Relaxed structures from a DFT study of an adatom of Co on free-standing monolayer 2H-MoTe2

They can include metastable forms and reference structures, such as a clean host or a free molecule. Learned potentials proposed many of the starting structures, and made any amorphous part.

A slab (CoMo36Te72, net moment 1 μB), relaxed in HSE06:
109
Lattice="21.0747 0 0 -10.5374 18.2512 0 0 0 20" pbc="T T F"
Te 5.228 17.229 7.543
Te 3.512 2.012 7.608
Te 7.021 2.029 7.571
Te 10.528 2.029 7.558
Te 14.037 2.022 7.575
Te 17.542 2.045 7.588
Te -1.763 5.085 7.562
Te 1.757 5.051 7.588
Te 5.264 5.06 7.584
Te 8.777 5.074 7.562
Te 12.288 5.072 7.556
Te 15.802 5.075 7.574
Te -3.514 8.118 7.554
Te 0.003 8.098 7.578
Te 3.516 8.11 7.565
Te 7.026 8.115 7.562
Te 10.533 8.117 7.56
Te 14.043 8.118 7.56
Te 1.759 11.149 7.557
Te -5.264 11.151 7.556
Te -1.754 11.151 7.559
Te 5.273 11.157 7.562
Te 8.787 11.171 7.588
Te 12.288 11.16 7.571
Te -7.024 14.188 7.599
Te -3.514 14.193 7.566
Te -0.001 14.189 7.557
Te 3.521 14.198 7.582
Te 7.041 14.217 7.588
Te 10.546 14.215 7.603
Te -8.738 17.218 7.621
Te -5.256 17.237 7.593
Te -1.755 17.231 7.557
Te 1.738 17.231 7.552
Te -0.015 1.991 7.707
Te 8.803 17.3 7.728
Mo 12.276 3.046 9.346
Mo 10.536 6.088 9.346
Mo 14.037 6.094 9.346
Mo -5.267 9.128 9.345
Mo -1.763 9.127 9.349
Mo -3.509 12.163 9.349
Mo 0.004 12.163 9.346
Mo -1.753 15.202 9.349
Mo 1.741 15.211 9.348
Mo -0.007 18.247 9.345
Mo 7.053 0.001 9.359
Mo 17.391 0.03 9.391
Mo 5.276 3.03 9.379
Mo 8.778 3.046 9.351
Mo 1.806 3.062 9.409
Mo 15.781 3.052 9.366
Mo 19.236 3.127 9.396
Mo -3.509 6.11 9.355
Mo -0.005 6.069 9.372
Mo 3.51 6.095 9.363
Mo 7.028 6.09 9.353
Mo 1.763 9.129 9.351
Mo 5.273 9.129 9.351
Mo 8.78 9.124 9.353
Mo 12.287 9.13 9.35
Mo 14.061 12.139 9.359
Mo 3.511 12.154 9.351
Mo 7.009 12.175 9.363
Mo 10.554 12.18 9.378
Mo -8.766 15.185 9.412
Mo -5.251 15.201 9.374
Mo 5.275 15.228 9.371
Mo 8.791 15.162 9.409
Mo -6.982 18.244 9.412
Mo 3.477 18.224 9.355
Mo -10.368 18.186 9.49
Te 10.531 2.027 11.134
Te 14.018 2.023 11.134
Te 5.276 5.08 11.144
Te 8.784 5.075 11.136
Te 12.287 5.073 11.134
Te 15.79 5.091 11.135
Te -3.519 8.129 11.142
Te 0 8.12 11.135
Te 3.518 8.125 11.143
Te 7.026 8.115 11.141
Te 10.536 8.11 11.138
Te 14.047 8.116 11.132
Te -5.253 11.138 11.143
Te 5.261 11.148 11.146
Te -1.751 11.152 11.135
Te 1.754 11.153 11.14
Te 8.776 11.151 11.14
Te -3.492 14.18 11.147
Te 0 14.186 11.137
Te 3.501 14.189 11.131
Te -1.738 17.227 11.142
Te 1.727 17.229 11.145
Te 8.668 17.236 11.138
Te 3.544 2.032 11.192
Te 7.047 2.028 11.152
Te -0.025 2.14 11.159
Te 17.505 2.061 11.181
Te -1.784 5.132 11.185
Te 1.772 5.104 11.172
Te 12.302 11.138 11.153
Te -6.983 14.139 11.16
Te 7.003 14.178 11.171
Te 10.544 14.177 11.197
Te -5.193 17.226 11.166
Te 5.181 17.224 11.2
Te -8.58 17.126 11.284
Co -10.507 18.232 12.457

A slab (CoMo36Te72, charge +2, net moment 1 μB), relaxed in HSE06:
109
Lattice="21.0747 0 0 -10.5374 18.2512 0 0 0 20" pbc="T T F"
Te 3.514 2.025 7.515
Te 7.022 2.031 7.498
Te 10.539 2.031 7.487
Te 14.055 2.03 7.496
Te 17.561 2.03 7.519
Te -1.758 5.058 7.51
Te 1.76 5.059 7.51
Te 5.272 5.065 7.504
Te 8.784 5.069 7.482
Te 12.293 5.072 7.487
Te 15.809 5.067 7.5
Te -3.514 8.111 7.487
Te 0.002 8.1 7.5
Te 3.516 8.109 7.483
Te 7.027 8.111 7.484
Te 10.541 8.112 7.482
Te 14.05 8.111 7.487
Te -5.267 11.156 7.487
Te -1.758 11.153 7.487
Te 1.757 11.154 7.484
Te 5.273 11.154 7.481
Te 8.789 11.154 7.503
Te 12.291 11.156 7.5
Te -7.035 14.196 7.518
Te -3.523 14.202 7.496
Te 0 14.199 7.485
Te 3.524 14.2 7.497
Te 7.037 14.199 7.511
Te 10.541 14.197 7.512
Te -5.274 17.248 7.517
Te -1.757 17.237 7.486
Te 1.757 17.241 7.486
Te 5.278 17.249 7.508
Te 0.003 2.015 7.582
Te -8.795 17.245 7.579
Te 8.796 17.243 7.579
Mo 3.533 0.025 9.33
Mo 7.042 0.005 9.289
Mo 10.535 0.002 9.276
Mo 14.042 0 9.286
Mo 17.539 0.024 9.327
Mo 5.268 3.037 9.302
Mo 8.782 3.046 9.279
Mo 12.295 3.045 9.279
Mo 15.801 3.045 9.301
Mo 1.799 3.053 9.328
Mo 19.285 3.053 9.329
Mo -3.511 6.092 9.289
Mo -0.001 6.071 9.298
Mo 3.514 6.094 9.287
Mo 7.04 6.088 9.279
Mo 10.533 6.088 9.275
Mo 14.047 6.084 9.28
Mo -5.269 9.13 9.278
Mo -1.761 9.124 9.279
Mo 1.768 9.128 9.277
Mo 5.268 9.129 9.275
Mo 8.786 9.113 9.278
Mo 12.293 9.121 9.28
Mo -3.512 12.168 9.28
Mo 0 12.17 9.274
Mo 3.517 12.158 9.276
Mo 7.018 12.158 9.286
Mo 10.541 12.175 9.302
Mo 14.056 12.152 9.29
Mo -5.273 15.215 9.301
Mo -1.757 15.209 9.279
Mo 1.757 15.214 9.276
Mo 5.277 15.22 9.296
Mo 8.795 15.17 9.327
Mo 12.281 15.179 9.33
Mo 0 0 9.386
Te 3.543 2.043 11.123
Te 7.043 2.032 11.08
Te 10.539 2.03 11.067
Te 14.034 2.029 11.079
Te 17.531 2.046 11.118
Te 0.004 2.131 11.115
Te -1.773 5.103 11.098
Te 1.776 5.105 11.096
Te 5.283 5.084 11.072
Te 8.788 5.071 11.072
Te 12.289 5.073 11.067
Te 15.798 5.084 11.078
Te -3.516 8.123 11.074
Te 0.004 8.121 11.068
Te 3.519 8.123 11.074
Te 7.025 8.113 11.068
Te 10.54 8.107 11.072
Te 14.051 8.111 11.069
Te -5.257 11.146 11.076
Te 5.263 11.145 11.074
Te 8.777 11.137 11.072
Te 12.299 11.138 11.079
Te -1.752 11.155 11.067
Te 1.755 11.156 11.066
Te -7.004 14.161 11.092
Te -3.505 14.192 11.075
Te 0.002 14.195 11.066
Te 3.507 14.19 11.066
Te 7.004 14.162 11.091
Te 10.539 14.163 11.125
Te -8.694 17.187 11.122
Te -5.227 17.239 11.093
Te -1.743 17.234 11.074
Te 1.745 17.236 11.071
Te 5.23 17.238 11.095
Te 8.694 17.184 11.115
Co -0.002 0.003 12.519

A slab (CoMo36Te72, charge -1), relaxed in r2SCAN+rVV10:
109
Lattice="21.2375 0 0 -10.6187 18.3922 0 0 0 20" pbc="T T F"
Te 7.071 2.043 7.74
Te 10.62 2.043 7.731
Te 14.169 2.043 7.743
Te -1.765 5.104 7.749
Te 1.768 5.105 7.747
Te 5.304 5.103 7.741
Te 8.848 5.109 7.73
Te 12.392 5.108 7.73
Te 15.937 5.103 7.742
Te -3.535 8.177 7.727
Te 0.002 8.171 7.736
Te 3.538 8.178 7.726
Te 7.079 8.176 7.73
Te 10.621 8.177 7.73
Te 14.162 8.175 7.732
Te -5.305 11.242 7.726
Te -1.767 11.242 7.728
Te 1.771 11.242 7.727
Te 5.308 11.242 7.726
Te 8.853 11.249 7.742
Te 12.387 11.249 7.741
Te -7.082 14.312 7.748
Te -3.543 14.309 7.735
Te 0.002 14.305 7.727
Te 3.546 14.309 7.737
Te 7.084 14.312 7.749
Te -5.316 17.371 7.747
Te -1.768 17.368 7.726
Te 1.771 17.368 7.727
Te 5.318 17.372 7.749
Te 0.001 2.016 7.822
Te 3.533 2.04 7.758
Te 17.707 2.04 7.759
Te 10.62 14.314 7.757
Te -8.874 17.385 7.822
Te 8.875 17.386 7.823
Mo 5.307 3.064 9.543
Mo 8.851 3.066 9.524
Mo 12.389 3.066 9.525
Mo 15.934 3.064 9.545
Mo -3.538 6.149 9.53
Mo 0.002 6.139 9.541
Mo 3.541 6.149 9.529
Mo 7.081 6.133 9.524
Mo 10.62 6.131 9.522
Mo 14.16 6.132 9.525
Mo -5.302 9.2 9.521
Mo -1.769 9.202 9.524
Mo 1.772 9.203 9.523
Mo 5.306 9.2 9.521
Mo 8.85 9.195 9.525
Mo 12.39 9.196 9.525
Mo -7.063 12.253 9.529
Mo -3.535 12.26 9.523
Mo 0.002 12.263 9.521
Mo 3.538 12.259 9.524
Mo 7.066 12.254 9.53
Mo 10.621 12.266 9.544
Mo -5.303 15.325 9.541
Mo -1.764 15.326 9.523
Mo 1.767 15.327 9.524
Mo 5.306 15.325 9.542
Mo -3.524 18.385 9.528
Mo 0.002 18.387 9.521
Mo 3.527 18.385 9.53
Mo 0.001 0.001 9.63
Mo 3.573 0.018 9.562
Mo 17.666 0.02 9.564
Mo 1.803 3.087 9.562
Mo 19.437 3.086 9.564
Mo 8.85 15.289 9.563
Mo 12.389 15.289 9.562
Te 7.087 2.041 11.322
Te 10.62 2.041 11.315
Te 14.153 2.042 11.323
Te -1.781 5.142 11.338
Te 1.786 5.142 11.338
Te 5.311 5.118 11.322
Te 8.85 5.11 11.316
Te 12.389 5.11 11.317
Te 15.93 5.118 11.323
Te -3.538 8.188 11.322
Te 0.002 8.188 11.322
Te 3.541 8.187 11.321
Te 7.078 8.176 11.315
Te 10.62 8.174 11.317
Te 14.163 8.177 11.315
Te -5.298 11.235 11.322
Te -1.765 11.243 11.317
Te 1.768 11.243 11.318
Te 5.301 11.234 11.322
Te 8.844 11.235 11.322
Te 12.397 11.236 11.322
Te -7.058 14.278 11.337
Te -3.528 14.3 11.322
Te 0.001 14.303 11.318
Te 3.531 14.3 11.322
Te 7.061 14.278 11.338
Te -5.274 17.368 11.337
Te -1.759 17.366 11.321
Te 1.761 17.366 11.322
Te 5.277 17.368 11.339
Te 3.551 2.05 11.362
Te 17.69 2.05 11.364
Te 0.002 2.174 11.436
Te 10.62 14.294 11.364
Te -8.735 17.306 11.435
Te 8.739 17.306 11.436
Co 0.002 0.001 12.274

A slab (CoMo36Te72, charge -1, net moment 2 μB), relaxed in r2SCAN+rVV10:
109
Lattice="21.2375 0 0 -10.6187 18.3922 0 0 0 20" pbc="T T F"
Te 7.069 2.046 7.721
Te 10.618 2.046 7.706
Te 14.168 2.049 7.726
Te 17.702 2.046 7.744
Te -1.769 5.099 7.742
Te 1.768 5.098 7.739
Te 5.306 5.099 7.722
Te 8.847 5.108 7.708
Te 12.389 5.11 7.705
Te 15.93 5.106 7.72
Te -3.538 8.176 7.705
Te 0.001 8.167 7.715
Te 3.54 8.175 7.708
Te 7.08 8.173 7.706
Te 10.619 8.175 7.706
Te 14.159 8.175 7.706
Te -5.308 11.242 7.705
Te -1.768 11.241 7.707
Te 1.773 11.242 7.706
Te 5.314 11.242 7.708
Te 8.858 11.246 7.727
Te 12.386 11.243 7.719
Te -7.088 14.313 7.742
Te -3.546 14.311 7.715
Te 0.003 14.308 7.706
Te 3.554 14.314 7.721
Te 7.093 14.314 7.737
Te 10.623 14.308 7.745
Te -5.32 17.375 7.74
Te -1.769 17.371 7.708
Te 1.774 17.373 7.708
Te 5.324 17.379 7.738
Te -0.002 2.018 7.828
Te 3.531 2.039 7.752
Te -8.872 17.382 7.823
Te 8.889 17.394 7.866
Mo 7.094 0.001 9.51
Mo 10.621 0.002 9.498
Mo 14.149 -0.001 9.512
Mo 5.308 3.063 9.53
Mo 8.851 3.066 9.501
Mo 12.382 3.07 9.501
Mo 15.934 3.074 9.529
Mo -3.549 6.147 9.51
Mo 0.001 6.138 9.525
Mo 3.546 6.143 9.51
Mo 7.081 6.133 9.502
Mo 10.619 6.131 9.497
Mo 14.154 6.134 9.5
Mo -5.307 9.199 9.496
Mo -1.769 9.198 9.5
Mo 1.77 9.2 9.5
Mo 5.312 9.197 9.498
Mo 8.85 9.189 9.502
Mo 12.389 9.192 9.501
Mo -7.071 12.246 9.51
Mo -3.539 12.263 9.5
Mo 0.003 12.264 9.497
Mo 3.541 12.262 9.501
Mo 7.073 12.255 9.512
Mo 10.63 12.263 9.529
Mo -5.302 15.324 9.525
Mo -1.767 15.326 9.5
Mo 1.77 15.329 9.501
Mo 5.316 15.331 9.527
Mo 3.565 0.019 9.56
Mo 17.652 0.047 9.564
Mo 1.802 3.081 9.56
Mo 19.427 3.078 9.562
Mo 8.865 15.264 9.563
Mo 12.379 15.29 9.563
Mo 0.048 0.022 9.661
Te 7.094 2.045 11.304
Te 10.618 2.044 11.292
Te 14.143 2.05 11.299
Te 5.317 5.12 11.303
Te 8.852 5.111 11.291
Te 12.385 5.113 11.292
Te 15.917 5.128 11.304
Te -1.792 5.157 11.319
Te 1.791 5.153 11.321
Te -3.542 8.191 11.296
Te 0.001 8.192 11.301
Te 3.544 8.189 11.295
Te 7.079 8.174 11.292
Te 10.62 8.17 11.292
Te 14.161 8.176 11.29
Te -5.297 11.23 11.296
Te -1.766 11.243 11.289
Te 1.769 11.243 11.291
Te 5.302 11.231 11.297
Te 8.847 11.225 11.299
Te 12.399 11.222 11.305
Te -7.049 14.263 11.319
Te -3.524 14.298 11.301
Te 0.002 14.304 11.291
Te 3.531 14.301 11.298
Te 7.055 14.265 11.328
Te -5.26 17.368 11.32
Te -1.755 17.368 11.295
Te 1.758 17.369 11.297
Te 5.262 17.37 11.328
Te 3.559 2.055 11.355
Te 17.67 2.066 11.363
Te -0.011 2.225 11.431
Te 10.624 14.271 11.362
Te -8.695 17.27 11.437
Te 8.709 17.291 11.4
Co 0.03 0.013 12.295

A slab (CoMo36Te72, charge -1, net moment 2 μB), relaxed in r2SCAN+rVV10:
109
Lattice="21.2375 0 0 -10.6187 18.3922 0 0 0 20" pbc="T T F"
Te 8.843 5.105 7.348
Te 7.073 8.172 7.348
Te 10.612 8.171 7.348
Te 5.3 11.236 7.35
Te -0.005 2.042 7.36
Te 3.535 2.042 7.352
Te 7.074 2.039 7.351
Te 10.612 2.039 7.351
Te 14.151 2.041 7.353
Te 17.69 2.042 7.361
Te -1.776 5.105 7.356
Te 1.767 5.106 7.351
Te 5.303 5.106 7.351
Te 12.383 5.105 7.352
Te 15.919 5.105 7.353
Te -3.546 8.166 7.358
Te -0.007 8.167 7.358
Te 3.532 8.173 7.35
Te 14.152 8.172 7.351
Te -5.315 11.236 7.355
Te -1.776 11.234 7.356
Te 1.762 11.236 7.356
Te 8.843 11.237 7.351
Te 12.385 11.236 7.35
Te -7.087 14.303 7.358
Te -3.546 14.301 7.357
Te -0.007 14.301 7.356
Te 3.534 14.303 7.358
Te 7.072 14.3 7.353
Te 10.613 14.3 7.352
Te -8.855 17.368 7.357
Te -5.319 17.368 7.358
Te -1.776 17.366 7.356
Te 1.766 17.368 7.36
Te 5.303 17.368 7.358
Te 8.842 17.366 7.362
Mo 3.53 0.003 9.15
Mo 7.073 -0.001 9.146
Mo 10.612 -0.001 9.147
Mo 1.778 3.07 9.141
Mo 5.306 3.061 9.143
Mo 8.843 3.064 9.142
Mo 12.38 3.06 9.144
Mo 15.907 3.069 9.143
Mo -0.003 6.121 9.149
Mo 3.535 6.131 9.143
Mo 7.074 6.128 9.14
Mo 10.611 6.129 9.14
Mo 14.151 6.131 9.144
Mo -1.776 9.191 9.148
Mo 1.765 9.191 9.146
Mo 5.304 9.193 9.142
Mo 8.843 9.191 9.14
Mo 12.381 9.192 9.142
Mo 15.92 9.191 9.146
Mo -3.545 12.257 9.148
Mo -0.008 12.258 9.148
Mo 3.534 12.256 9.146
Mo 7.068 12.254 9.143
Mo 10.616 12.254 9.143
Mo 14.151 12.256 9.146
Mo -5.315 15.323 9.148
Mo -1.776 15.322 9.148
Mo 1.762 15.323 9.149
Mo 8.842 15.306 9.141
Mo 14.155 0.002 9.151
Mo 19.462 3.069 9.151
Mo 17.689 6.12 9.15
Mo 5.306 15.325 9.15
Mo 12.379 15.325 9.15
Mo 7.068 18.389 9.152
Mo 10.617 18.389 9.151
Te 3.542 2.045 10.941
Te 7.076 2.043 10.936
Te 10.609 2.042 10.937
Te 14.143 2.044 10.943
Te -1.776 5.109 10.947
Te 1.773 5.111 10.94
Te 5.306 5.108 10.932
Te 8.842 5.108 10.933
Te 12.379 5.108 10.933
Te 15.912 5.11 10.941
Te -3.548 8.169 10.938
Te -0.005 8.169 10.938
Te 3.536 8.172 10.936
Te 7.074 8.171 10.933
Te 10.61 8.171 10.933
Te 14.149 8.172 10.937
Te -5.316 11.235 10.938
Te -1.776 11.235 10.94
Te 1.763 11.235 10.937
Te 5.302 11.233 10.937
Te 8.843 11.233 10.932
Te 12.382 11.233 10.937
Te -7.086 14.3 10.938
Te -3.546 14.301 10.94
Te -0.008 14.301 10.94
Te 3.533 14.3 10.938
Te 7.071 14.292 10.94
Te 10.614 14.292 10.94
Te -8.852 17.366 10.946
Te -5.316 17.369 10.938
Te -1.777 17.367 10.938
Te 1.763 17.369 10.938
Te 5.3 17.366 10.947
Te -0.018 2.035 10.953
Te 17.706 2.034 10.954
Te 8.843 17.382 10.955
Co 19.464 1.018 12.652

A slab (CoMo36Te72, charge -1), relaxed in HSE06:
109
Lattice="21.0747 0 0 -10.5374 18.2512 0 0 0 20" pbc="T T F"
Te 7.018 2.026 7.743
Te 10.538 2.026 7.733
Te 14.058 2.026 7.744
Te -1.753 5.063 7.75
Te 1.753 5.063 7.75
Te 5.264 5.064 7.743
Te 8.78 5.069 7.733
Te 12.295 5.069 7.732
Te 15.811 5.064 7.743
Te -3.51 8.114 7.729
Te 0 8.106 7.739
Te 3.51 8.114 7.73
Te 7.024 8.113 7.733
Te 10.537 8.114 7.732
Te 14.051 8.113 7.733
Te -5.265 11.155 7.729
Te -1.755 11.154 7.731
Te 1.756 11.154 7.731
Te 5.266 11.155 7.729
Te 8.784 11.161 7.743
Te 12.292 11.161 7.743
Te -3.517 14.198 7.739
Te 0 14.195 7.731
Te 3.517 14.199 7.74
Te -5.276 17.238 7.75
Te -1.755 17.234 7.729
Te 1.756 17.234 7.729
Te 0.001 1.995 7.828
Te 3.508 2.025 7.758
Te 17.568 2.025 7.758
Te -7.029 14.202 7.75
Te 7.03 14.202 7.751
Te 10.538 14.202 7.757
Te 5.277 17.238 7.75
Te -8.81 17.254 7.828
Te 8.811 17.255 7.829
Mo 5.267 3.04 9.538
Mo 8.783 3.042 9.52
Mo 12.292 3.043 9.52
Mo 15.809 3.041 9.538
Mo -3.513 6.101 9.523
Mo 0 6.089 9.536
Mo 3.513 6.1 9.524
Mo 7.026 6.085 9.52
Mo 10.538 6.084 9.518
Mo 14.049 6.085 9.519
Mo -5.264 9.129 9.517
Mo -1.757 9.13 9.519
Mo 1.757 9.13 9.519
Mo 5.265 9.129 9.517
Mo 8.781 9.124 9.52
Mo 12.293 9.125 9.519
Mo -7.01 12.159 9.524
Mo -3.509 12.165 9.519
Mo 0 12.168 9.518
Mo 3.509 12.165 9.519
Mo 7.011 12.159 9.524
Mo 10.538 12.171 9.538
Mo -5.264 15.208 9.536
Mo -1.752 15.208 9.519
Mo 1.752 15.209 9.52
Mo 5.265 15.208 9.536
Mo -3.498 18.244 9.524
Mo 0.001 18.246 9.517
Mo 3.498 18.243 9.524
Mo 0.001 0.001 9.644
Mo 3.547 0.022 9.555
Mo 17.528 0.023 9.556
Mo 1.793 3.061 9.555
Mo 19.282 3.061 9.555
Mo 8.785 15.168 9.556
Mo 12.291 15.169 9.556
Te 3.524 2.034 11.349
Te 7.033 2.025 11.31
Te 10.538 2.025 11.303
Te 14.043 2.025 11.309
Te 17.552 2.035 11.35
Te -1.77 5.099 11.324
Te 1.77 5.098 11.324
Te 5.27 5.078 11.309
Te 8.782 5.07 11.304
Te 12.293 5.071 11.304
Te 15.805 5.078 11.309
Te -3.513 8.123 11.309
Te 0 8.122 11.31
Te 3.513 8.122 11.309
Te 7.023 8.113 11.303
Te 10.537 8.111 11.305
Te 14.052 8.114 11.302
Te -5.259 11.148 11.31
Te 5.26 11.148 11.31
Te 8.775 11.149 11.309
Te 12.3 11.149 11.309
Te -1.754 11.155 11.306
Te 1.754 11.155 11.306
Te -7.007 14.17 11.324
Te -3.503 14.19 11.31
Te 0 14.193 11.306
Te 3.504 14.191 11.31
Te 7.008 14.169 11.324
Te -5.237 17.235 11.325
Te -1.747 17.233 11.31
Te 1.747 17.233 11.31
Te 5.238 17.235 11.325
Te 0 2.161 11.421
Te 10.538 14.182 11.351
Te -8.667 17.172 11.421
Te 8.668 17.172 11.421
Co 0.001 0.002 12.271

A slab (CoMo36Te72, charge -1, net moment 4 μB), relaxed in HSE06:
109
Lattice="21.0747 0 0 -10.5374 18.2512 0 0 0 20" pbc="T T F"
Te 6.967 14.17 7.542
Te 5.217 17.2 7.542
Te 3.524 2.035 7.631
Te 7.03 2.034 7.601
Te 10.544 2.03 7.58
Te 14.069 2.01 7.61
Te 17.598 2.017 7.65
Te -1.751 5.101 7.589
Te 1.766 5.078 7.621
Te 5.277 5.071 7.6
Te 8.792 5.076 7.584
Te 12.305 5.067 7.584
Te 15.818 5.063 7.589
Te -3.512 8.117 7.581
Te 0.002 8.115 7.589
Te 3.511 8.117 7.58
Te 7.029 8.116 7.58
Te 10.541 8.123 7.583
Te 14.051 8.112 7.581
Te 1.744 11.148 7.573
Te 5.251 11.141 7.574
Te -5.263 11.152 7.581
Te -1.758 11.153 7.579
Te 8.775 11.178 7.609
Te 12.294 11.167 7.59
Te -6.995 14.184 7.589
Te -3.51 14.196 7.59
Te -0.011 14.188 7.573
Te 3.495 14.186 7.604
Te 10.546 14.23 7.648
Te -5.257 17.242 7.621
Te -1.752 17.234 7.581
Te 1.736 17.228 7.575
Te 0.021 2.069 7.657
Te -8.737 17.236 7.66
Te 8.832 17.267 7.782
Mo 3.575 0.032 9.432
Mo 7.06 0 9.382
Mo 10.534 -0.001 9.368
Mo 8.796 3.049 9.373
Mo 12.293 3.037 9.37
Mo -1.74 3.148 9.426
Mo 1.814 3.079 9.432
Mo 5.285 3.052 9.401
Mo 15.812 3.058 9.391
Mo -3.513 6.106 9.379
Mo -0.005 6.111 9.395
Mo 3.531 6.114 9.382
Mo 7.038 6.093 9.373
Mo 10.549 6.09 9.367
Mo 14.059 6.086 9.369
Mo -5.266 9.128 9.366
Mo -1.756 9.133 9.37
Mo 1.754 9.135 9.371
Mo 5.266 9.124 9.367
Mo 8.777 9.127 9.37
Mo 12.3 9.132 9.369
Mo 3.493 12.138 9.368
Mo -7.005 12.156 9.379
Mo -3.506 12.164 9.37
Mo -0.004 12.165 9.366
Mo 6.967 12.172 9.377
Mo 10.553 12.164 9.391
Mo 8.645 15.05 9.408
Mo -8.682 15.167 9.425
Mo -5.249 15.193 9.395
Mo -1.749 15.204 9.371
Mo 1.721 15.207 9.368
Mo 5.259 15.204 9.386
Mo 3.488 18.198 9.377
Mo 6.818 18.212 9.409
Mo 0.193 0.116 9.499
Te 14.049 2.009 11.147
Te 8.764 11.162 11.147
Te 3.48 14.177 11.143
Te 8.713 17.198 11.086
Te 7.056 2.034 11.168
Te 10.546 2.028 11.158
Te 17.563 2.025 11.169
Te 3.557 2.054 11.218
Te 1.786 5.135 11.182
Te 5.289 5.094 11.168
Te 8.798 5.079 11.155
Te 12.303 5.069 11.152
Te 15.806 5.081 11.168
Te -1.773 5.155 11.207
Te -3.517 8.131 11.16
Te 0.001 8.14 11.167
Te 3.516 8.134 11.164
Te 7.029 8.12 11.157
Te 10.541 8.119 11.152
Te 14.053 8.113 11.153
Te -5.254 11.14 11.16
Te 5.242 11.134 11.165
Te 12.303 11.148 11.168
Te -1.755 11.155 11.157
Te 1.742 11.152 11.162
Te -6.96 14.139 11.207
Te 6.937 14.137 11.236
Te -3.489 14.183 11.167
Te -0.008 14.184 11.162
Te 10.535 14.196 11.169
Te -5.198 17.231 11.183
Te -1.736 17.229 11.164
Te 1.726 17.224 11.165
Te 5.174 17.19 11.237
Te 0.018 2.234 11.282
Te -8.596 17.15 11.279
Co 0.003 0.001 12.458

A slab (CoMo36Te72, charge -1, net moment 2 μB), relaxed in HSE06:
109
Lattice="21.0747 0 0 -10.5374 18.2512 0 0 0 20" pbc="T T F"
Te 3.512 2.043 7.641
Te 7.026 2.034 7.621
Te 10.55 2.028 7.592
Te 14.088 2.009 7.619
Te 0.026 2.091 7.647
Te -1.74 5.131 7.59
Te 1.765 5.093 7.647
Te 5.278 5.071 7.609
Te 8.796 5.069 7.595
Te 12.316 5.059 7.605
Te 15.833 5.055 7.603
Te -3.508 8.123 7.601
Te 0.004 8.136 7.594
Te 3.511 8.121 7.59
Te 7.03 8.107 7.596
Te 10.547 8.111 7.593
Te 14.06 8.104 7.591
Te 5.249 11.136 7.586
Te -5.263 11.153 7.59
Te -1.761 11.165 7.589
Te 1.741 11.157 7.589
Te 8.774 11.158 7.615
Te 12.3 11.155 7.61
Te -7.002 14.183 7.587
Te -3.521 14.206 7.611
Te -0.014 14.197 7.585
Te 3.492 14.182 7.61
Te 6.968 14.157 7.569
Te 10.539 14.196 7.645
Te -5.279 17.249 7.627
Te -1.759 17.24 7.593
Te 1.744 17.233 7.599
Te 5.226 17.19 7.56
Te 17.641 2.005 7.698
Te -8.8 17.248 7.733
Te 8.833 17.229 7.785
Mo 3.567 0.047 9.444
Mo 10.528 0.004 9.382
Mo 8.803 3.046 9.386
Mo 12.306 3.023 9.385
Mo 5.274 3.059 9.414
Mo 15.82 3.055 9.408
Mo -1.678 3.202 9.443
Mo -3.505 6.106 9.393
Mo -0.008 6.147 9.409
Mo 3.542 6.122 9.395
Mo 7.041 6.081 9.385
Mo 10.55 6.083 9.38
Mo 14.077 6.083 9.384
Mo -5.269 9.133 9.379
Mo -1.748 9.15 9.383
Mo 1.755 9.141 9.383
Mo 5.264 9.121 9.379
Mo 8.785 9.115 9.381
Mo 12.308 9.113 9.382
Mo 3.494 12.143 9.381
Mo 6.973 12.149 9.389
Mo 10.542 12.145 9.402
Mo -6.996 12.164 9.39
Mo -3.512 12.164 9.383
Mo -0.012 12.177 9.379
Mo 8.669 15.032 9.427
Mo -8.7 15.11 9.433
Mo -5.277 15.208 9.407
Mo -1.75 15.215 9.384
Mo 1.725 15.201 9.382
Mo 5.246 15.188 9.402
Mo -3.494 18.244 9.396
Mo 3.506 18.21 9.393
Mo 6.849 18.161 9.43
Mo 0.08 0.199 9.524
Mo 1.799 3.079 9.451
Te 8.697 17.146 11.144
Te 7.051 2.033 11.174
Te 10.551 2.026 11.174
Te 14.066 2.008 11.17
Te 17.61 2.015 11.153
Te 3.55 2.06 11.235
Te 5.291 5.094 11.186
Te 8.801 5.073 11.171
Te 12.312 5.062 11.159
Te 15.82 5.074 11.186
Te -1.763 5.191 11.236
Te 1.787 5.154 11.187
Te -3.514 8.14 11.167
Te 3.517 8.139 11.179
Te 7.03 8.111 11.165
Te 10.547 8.108 11.167
Te 14.06 8.107 11.17
Te 0.004 8.163 11.189
Te -5.255 11.143 11.176
Te 5.241 11.128 11.177
Te 8.763 11.14 11.165
Te 12.309 11.136 11.17
Te -1.758 11.167 11.173
Te 1.74 11.161 11.172
Te -6.968 14.139 11.23
Te 6.935 14.118 11.241
Te -3.501 14.194 11.17
Te -0.012 14.192 11.177
Te 3.475 14.171 11.165
Te 10.535 14.158 11.197
Te -8.652 17.156 11.228
Te -5.221 17.237 11.201
Te -1.744 17.235 11.179
Te 1.732 17.228 11.17
Te 0.025 2.272 11.336
Te 5.177 17.176 11.254
Co -0.011 0.02 12.44
